Relaxed point defects in Co3C (Pnma)

Each is one defect in a periodic cell, named by the atoms that it adds and removes. Nearby atoms may have rearranged, and its site needn't be the most stable one. Unless it was free, the lattice is the bulk crystal's, which may come from another functional.

In in place of one Co atom (C24Co71In, net moment 90.2 μB), relaxed in r2SCAN:
96
Lattice="4.8984 -6.645 -4.4318 -4.8984 -6.645 -4.4318 0 -6.645 -17.7271" pbc="T T T"
C -0.692 -17.783 -24.31
Co 0.889 -16.944 -23.651
Co -0.195 -14.885 -22.848
C -1.861 -15.015 -21.891
C 3.026 -14.971 -21.942
Co -3.345 -13.834 -21.494
Co 1.596 -16.08 -21.354
Co 1.534 -13.717 -21.441
Co -0.881 -16.155 -20.651
Co -0.914 -13.744 -20.664
Co -2.225 -11.594 -20.71
Co 2.612 -11.673 -20.649
C 0.589 -14.906 -20.176
C -0.609 -11.634 -19.679
In -3.955 -12.849 -19.181
Co 0.902 -12.836 -19.205
Co 0.882 -10.424 -19.241
Co -1.556 -10.413 -18.509
Co -0.185 -8.315 -18.451
Co -0.186 -14.985 -18.427
Co -1.455 -12.855 -18.409
Co 3.284 -12.829 -18.431
Co 3.345 -10.399 -18.424
C 1.85 -11.562 -17.986
C -3.105 -11.102 -17.755
Co 1.552 -13.775 -16.984
Co 0.184 -11.672 -17.027
Co 1.554 -9.574 -17.004
Co -0.908 -7.204 -16.291
Co -0.872 -13.775 -16.232
Co -2.266 -11.692 -16.209
Co 2.655 -11.669 -16.239
Co -0.909 -9.576 -16.235
C 0.582 -8.469 -15.794
C 0.592 -14.988 -15.745
C -0.586 -11.694 -15.27
Co 0.898 -12.856 -14.778
Co 0.893 -10.471 -14.783
Co 2.286 -8.409 -14.797
Co -2.636 -8.315 -14.794
Co -4.002 -10.449 -14.726
Co -0.166 -14.964 -13.988
Co -1.559 -12.874 -14.026
Co -1.563 -10.481 -14.038
Co 3.345 -10.467 -14.019
Co -0.213 -8.405 -14.027
C -3.035 -11.678 -13.523
C 1.857 -11.672 -13.525
C -1.854 -8.303 -13.053
C 3.038 -8.305 -13.042
Co 0.166 -11.644 -12.605
Co 1.553 -9.56 -12.592
Co -3.33 -9.517 -12.565
Co 1.596 -7.196 -12.454
Co 0.185 -5.007 -12.535
Co -2.274 -11.63 -11.772
Co 2.623 -11.627 -11.772
Co -0.897 -9.527 -11.835
Co 4.009 -9.525 -11.819
Co -0.885 -7.125 -11.823
C 0.589 -8.383 -11.317
C -0.587 -11.642 -10.847
C -0.582 -4.998 -10.808
Co -2.619 -8.32 -10.389
Co 2.275 -8.34 -10.368
Co 0.889 -12.834 -10.341
Co 0.88 -10.43 -10.345
Co 0.891 -6.194 -10.344
Co -1.564 -10.43 -9.633
Co -0.178 -8.304 -9.572
Co -1.561 -6.212 -9.614
C -1.864 -8.261 -8.636
C 3.042 -8.256 -8.622
Co 0.188 -11.633 -8.17
Co 1.571 -9.481 -8.163
Co 0.176 -4.986 -8.166
Co -3.34 -9.497 -8.135
Co -3.338 -7.094 -8.127
Co 1.549 -7.089 -8.115
Co -0.866 -9.448 -7.441
Co -0.897 -7.071 -7.367
Co 4.012 -7.09 -7.374
C 0.584 -8.29 -6.89
C -0.588 -4.983 -6.415
Co 2.278 -8.248 -5.968
Co -2.635 -8.285 -5.937
Co 0.892 -6.162 -5.913
Co 0.897 -3.775 -5.918
Co -1.562 -6.169 -5.154
Co 3.347 -6.175 -5.156
Co -1.546 -3.784 -5.165
C -3.045 -4.985 -4.7
C 1.866 -4.978 -4.678
Co 0.192 -4.971 -3.708
Co -0.894 -2.837 -2.969
C 0.591 -1.647 -2.479

In in place of one C atom (C23Co72In, net moment 93.8 μB), relaxed in r2SCAN:
96
Lattice="4.8984 -6.645 -4.4318 -4.8984 -6.645 -4.4318 0 -6.645 -17.7271" pbc="T T T"
C -0.63 -18.262 -24.093
Co 0.637 -16.855 -23.861
Co -0.199 -14.883 -22.859
C -1.866 -14.994 -21.914
Co -3.32 -13.731 -21.482
Co 1.547 -13.725 -21.494
Co 1.553 -16.093 -21.366
Co 3.872 -13.807 -20.803
Co -0.873 -13.741 -20.739
Co 2.644 -11.616 -20.684
Co -0.923 -16.128 -20.634
Co -2.245 -11.608 -20.61
C 0.585 -14.917 -20.201
C -0.543 -11.645 -19.705
Co 0.997 -12.847 -19.292
Co 0.997 -10.407 -19.281
Co -1.158 -13.054 -18.472
Co 3.303 -12.842 -18.477
Co 3.301 -10.391 -18.467
Co -1.16 -10.211 -18.479
Co -0.113 -8.164 -18.459
Co -0.128 -15.099 -18.431
In -2.966 -11.634 -18.088
C 1.85 -11.626 -17.967
C -1.819 -8.475 -17.537
Co 1.531 -13.761 -17.008
Co 0.165 -11.642 -16.977
Co 1.524 -9.493 -16.975
Co -0.905 -13.771 -16.181
Co 2.546 -11.639 -16.18
Co -0.893 -9.541 -16.144
Co -2.213 -11.666 -15.873
C 0.584 -14.965 -15.762
C 0.571 -8.256 -15.754
C -0.52 -11.633 -15.169
Co 0.63 -6.399 -15.002
Co 0.898 -12.849 -14.753
Co -4.008 -10.481 -14.772
Co -2.633 -8.341 -14.798
Co 2.274 -8.31 -14.798
Co 0.918 -10.437 -14.732
Co -0.177 -14.96 -14.003
Co 3.327 -10.451 -14.015
Co -0.206 -8.363 -13.977
Co -1.535 -12.88 -13.938
Co -1.543 -10.433 -13.941
C -3.035 -11.669 -13.54
C 1.865 -11.665 -13.501
C 3.065 -8.283 -13.056
C -1.875 -8.322 -13.03
Co 0.178 -11.631 -12.587
Co 1.566 -9.533 -12.558
Co -3.343 -9.525 -12.545
Co 1.56 -7.183 -12.519
Co -0.115 -4.973 -12.479
Co -2.276 -11.635 -11.78
Co 2.63 -11.615 -11.762
Co -0.886 -9.516 -11.788
Co 4.001 -9.522 -11.816
Co -0.928 -7.128 -11.808
C 0.581 -8.311 -11.311
C -0.581 -11.59 -10.852
C -0.621 -5.037 -10.718
Co -2.635 -8.32 -10.41
Co 2.273 -8.313 -10.373
Co 0.917 -12.759 -10.345
Co 0.897 -10.396 -10.348
Co 0.873 -6.23 -10.314
Co -1.571 -10.425 -9.625
Co -0.183 -8.313 -9.564
Co -1.585 -6.229 -9.571
C -1.881 -8.158 -8.671
C 3.046 -8.251 -8.612
Co -3.35 -9.486 -8.191
Co 1.57 -9.505 -8.199
Co 0.179 -4.99 -8.175
Co 0.168 -11.623 -8.148
Co -3.358 -7.08 -8.09
Co 1.545 -7.115 -8.094
Co -1.019 -9.444 -7.504
Co -0.878 -7.071 -7.342
Co 4.022 -7.098 -7.333
C 0.57 -8.355 -6.899
C -0.582 -4.97 -6.426
Co -2.626 -8.261 -5.95
Co 2.282 -8.289 -5.951
Co 0.898 -6.166 -5.92
Co 0.885 -3.773 -5.928
Co 3.335 -6.151 -5.2
Co -1.55 -6.145 -5.163
Co -1.547 -3.777 -5.177
C 1.854 -4.958 -4.698
C -3.032 -4.94 -4.641
Co 0.188 -4.965 -3.747
Co -0.871 -2.841 -3.021
C 0.6 -1.681 -2.49
